Relaxed surfaces of Lu2GeO5 (Pnnm)

Miller indices refer to the conventional cell with roughly a = 8.9 Å, b = 9.0 Å, c = 6.5 Å. A slab's termination, or an adsorbate's site, needn't be the most stable one. Unless it was free, the lattice is the bulk crystal's, which may come from another functional.

A (110) slab (8 Ge, 16 Lu and 40 O atoms), relaxed in r2SCAN with the first 26 atoms held:
64
Lattice="6.552 0 0 0 12.5433 0 0 0 29.5208" pbc="T T F"
O 3.276 4.763 11.804
O 0 4.86 11.987
O 1.821 2.218 12.092
O 4.731 2.218 12.092
Lu 0 3.013 12.956
O 3.276 12.126 12.988
O 0 12.308 13.087
O 3.276 9.416 13.513
O 1.455 6.677 13.891
O 5.097 6.677 13.891
O 0 4.316 14.693
Ge 0 6.059 14.686
Lu 3.276 7.536 14.692
Ge 0 0.077 14.835
O 0 1.82 14.828
Lu 3.276 11.143 14.829
O 1.455 12.001 15.629
O 5.097 12.001 15.629
O 3.276 9.263 16.008
O 0 6.371 16.434
O 3.276 6.553 16.533
Lu 0 3.123 16.564
O 1.821 3.917 17.429
O 4.731 3.917 17.429
O 0 1.275 17.534
O 3.276 1.373 17.717
O 1.443 0.359 7.91
O 5.109 0.359 7.91
O 0 10.336 8.324
Ge 0 12.095 8.399
Lu 3.276 1.141 8.479
O 3.276 2.964 9.632
Lu 0 9.599 10.235
O 3.276 0.237 10.307
O 0 12.123 10.276
O 0 7.457 10.889
O 1.817 10.171 11.211
O 4.735 10.171 11.211
Ge 3.276 2.997 11.35
O 3.276 7.644 11.484
Lu 1.693 12.481 11.614
Lu 4.859 12.481 11.614
Lu 1.578 6.237 11.721
Lu 4.974 6.237 11.721
Ge 3.276 9.415 11.777
Ge 3.276 9.263 17.744
Lu 1.578 12.442 17.8
Lu 4.974 12.442 17.8
Lu 1.693 6.197 17.907
Lu 4.859 6.197 17.907
O 3.276 11.035 18.037
Ge 3.276 3.138 18.171
O 1.817 8.507 18.31
O 4.735 8.507 18.31
O 0 11.221 18.632
O 3.276 5.898 19.214
O 0 6.555 19.245
Lu 0 9.08 19.286
O 3.276 3.172 19.889
Lu 3.276 4.995 21.042
Ge 0 6.584 21.122
O 0 8.342 21.197
O 1.443 5.776 21.611
O 5.109 5.776 21.611

A (110) slab (8 Ge, 16 Lu and 40 O atoms), relaxed in r2SCAN:
64
Lattice="6.552 0 0 0 12.5433 0 0 0 27.6482" pbc="T T F"
O 0 2.242 7.447
Ge 0 0.72 8.225
Lu 3.276 11.237 8.199
O 1.452 12.288 8.309
O 5.1 12.288 8.309
O 3.276 9.23 8.369
Lu 0 3.512 9.197
O 0 5.602 9.368
O 3.276 6.703 9.423
Ge 3.276 8.426 9.891
O 0 1.282 9.991
O 1.847 3.816 10.233
O 4.705 3.816 10.233
O 3.276 11.236 10.276
O 3.276 1.341 10.655
Lu 1.643 6.044 10.653
Lu 4.909 6.044 10.653
Lu 1.6 12.447 10.741
Lu 4.952 12.447 10.741
Ge 3.276 3.079 10.899
O 1.761 8.384 10.873
O 4.791 8.384 10.873
O 0 11.094 11.045
Lu 0 9.164 11.901
O 3.276 5.711 12.031
O 0 6.042 12.19
O 3.276 3.093 12.629
O 1.443 0.339 12.931
O 5.109 0.339 12.931
O 0 10.483 13.732
Ge 0 12.214 13.731
Lu 3.276 1.206 13.752
Lu 3.276 4.838 13.896
Ge 0 6.373 13.917
O 0 8.104 13.916
O 1.443 5.705 14.717
O 5.109 5.705 14.717
O 3.276 2.952 15.019
O 0 0.002 15.459
O 3.276 0.333 15.617
Lu 0 9.424 15.747
O 0 7.494 16.604
Ge 3.276 2.966 16.749
O 1.761 10.204 16.776
O 4.791 10.204 16.776
Lu 1.6 6.141 16.907
Lu 4.952 6.141 16.907
Lu 1.643 0 16.995
Lu 4.909 0 16.995
O 3.276 4.703 16.993
O 1.847 2.229 17.415
O 4.705 2.229 17.415
O 3.276 7.352 17.372
O 0 4.762 17.657
Ge 3.276 10.162 17.757
O 3.276 11.885 18.225
O 0 0.442 18.28
Lu 0 2.532 18.452
O 1.452 6.3 19.339
O 5.1 6.3 19.339
O 3.276 9.357 19.279
Ge 0 5.325 19.423
Lu 3.276 7.351 19.449
O 0 3.802 20.201

A (101) slab (8 Ge, 16 Lu and 40 O atoms), relaxed in r2SCAN:
64
Lattice="8.9015 0 0 0 11.0012 0 0 0 25.1355" pbc="T T F"
O 5.699 2.959 7.648
O 7.653 8.46 7.648
O 8.109 4.932 8.097
O 5.243 10.432 8.097
Lu 4.571 1.427 8.601
Ge 6.795 3.858 8.63
Lu 8.782 6.928 8.601
Ge 6.557 9.359 8.63
O 7.933 2.685 9.304
O 5.419 8.186 9.304
O 3.086 2.835 9.383
Lu 1.058 3.48 9.357
O 1.365 8.336 9.383
Lu 3.393 8.98 9.357
O 5.817 4.626 9.95
O 1.397 5.458 9.998
O 7.535 10.126 9.95
O 3.053 10.959 9.998
O 5.582 1.675 10.371
O 7.77 7.176 10.371
Lu 7.593 1.126 10.709
O 0.84 1.811 10.682
Lu 5.759 6.626 10.709
O 3.611 7.311 10.682
Lu 4.375 3.257 11.127
Lu 0.075 8.758 11.127
Ge 2.096 0.743 11.246
Ge 2.355 6.244 11.246
O 3.356 5.024 12.069
O 1.095 10.524 12.069
O 3.134 1.715 12.277
O 1.317 7.216 12.277
O 7.584 1.294 12.859
O 5.768 6.794 12.859
O 5.546 3.486 13.067
O 7.807 8.987 13.067
Ge 6.547 2.266 13.889
Ge 6.806 7.767 13.889
Lu 4.526 5.253 14.009
Lu 8.826 10.753 14.009
Lu 3.142 1.883 14.427
Lu 1.309 7.384 14.427
O 5.29 1.198 14.453
O 8.062 6.699 14.453
O 1.131 1.334 14.764
O 3.32 6.835 14.764
O 7.504 3.051 15.138
O 5.848 8.552 15.138
O 3.084 3.884 15.185
O 1.366 9.385 15.185
O 7.537 0.174 15.752
O 3.483 0.324 15.832
Lu 7.844 5.03 15.778
O 5.815 5.675 15.752
O 0.968 5.824 15.832
Lu 5.509 10.531 15.778
Lu 0.12 1.582 16.534
Ge 2.107 4.651 16.506
Lu 4.331 7.083 16.534
Ge 2.344 10.152 16.506
O 0.792 3.578 17.039
O 3.659 9.079 17.039
O 1.248 0.05 17.487
O 3.203 5.551 17.487

A (120) slab (12 Ge, 24 Lu and 60 O atoms), relaxed in r2SCAN:
96
Lattice="6.552 0 0 0 19.7895 0 0 0 27.1652" pbc="T T F"
O 0.043 8.864 7.933
O 3.424 17.668 7.983
Lu 4.657 19.321 8.011
O 3.392 14.375 8.147
O 6.317 18.407 8.164
O 3.402 3.782 8.416
O 0.074 12.751 8.492
Ge 3.42 16.082 8.695
Lu 0.065 10.695 9.089
Lu 3.327 5.604 9.194
Ge 0.04 7.691 9.187
Lu 1.728 13.655 9.518
O 1.864 15.945 9.538
O 4.951 0.979 9.627
O 1.527 6.824 9.594
O 5.099 6.829 9.596
Lu 4.998 13.64 9.553
O 4.966 15.926 9.559
O 1.329 1.513 9.692
Lu 0.155 17.154 9.794
O 4.76 11.35 9.916
O 1.941 11.361 9.864
Lu 3.207 2.413 10.016
Ge 6.528 0.866 10.531
O 0.035 8.871 10.627
Ge 3.331 10.86 10.792
O 3.239 4.441 10.923
O 3.342 13.644 10.917
O 0.088 13.97 11.046
O 0.114 18.959 10.967
O 3.298 9.116 11.128
Lu 1.634 7.819 11.788
Lu 4.96 7.82 11.773
O 0.036 16.608 11.971
O 6.479 1.537 12.186
O 3.307 2.082 12.164
O 3.291 11.443 12.429
O 3.299 6.577 12.484
O 0.019 6.654 12.463
Ge 0.026 14.952 12.502
Ge 3.276 4.791 12.628
Lu 3.289 13.547 12.986
Lu 6.551 18.445 13.115
O 1.823 4.253 13.448
O 4.74 4.253 13.435
Lu 1.711 1.932 13.545
O 1.454 14.631 13.515
O 5.128 14.632 13.489
Lu 4.841 1.957 13.62
O 1.424 9.047 13.676
O 5.098 9.047 13.651
O 1.812 19.425 13.73
O 4.729 19.425 13.717
Lu 0.001 5.233 14.05
Lu 3.263 10.131 14.179
Ge 3.276 18.887 14.537
Ge 6.526 8.726 14.663
O 3.261 12.236 14.736
O 6.533 17.024 14.702
O 3.253 17.101 14.682
O 3.245 1.807 15.001
O 0.073 2.352 14.979
O 6.516 7.071 15.194
Lu 1.592 15.858 15.392
Lu 4.918 15.859 15.378
O 3.254 14.562 16.038
O 6.464 9.708 16.119
O 6.438 4.719 16.198
O 3.21 10.034 16.248
O 3.313 19.237 16.242
Ge 3.221 12.819 16.373
O 6.517 14.807 16.539
Ge 0.024 3.023 16.634
Lu 3.345 1.476 17.149
O 1.792 12.329 17.249
O 4.611 12.317 17.301
Lu 6.397 6.524 17.372
O 5.223 2.376 17.473
O 1.601 2.91 17.539
O 4.688 7.733 17.627
O 1.586 7.752 17.606
Lu 1.554 10.038 17.612
Lu 4.824 10.023 17.647
O 1.453 16.85 17.569
O 5.025 16.854 17.571
Ge 6.512 15.988 17.978
Lu 3.225 18.074 17.971
Lu 6.487 12.983 18.076
Ge 3.132 7.596 18.471
O 3.15 0.107 18.749
O 6.478 10.927 18.673
O 0.235 5.271 19.002
O 3.16 9.303 19.018
Lu 1.894 4.358 19.155
O 3.128 6.01 19.182
O 6.509 14.814 19.232
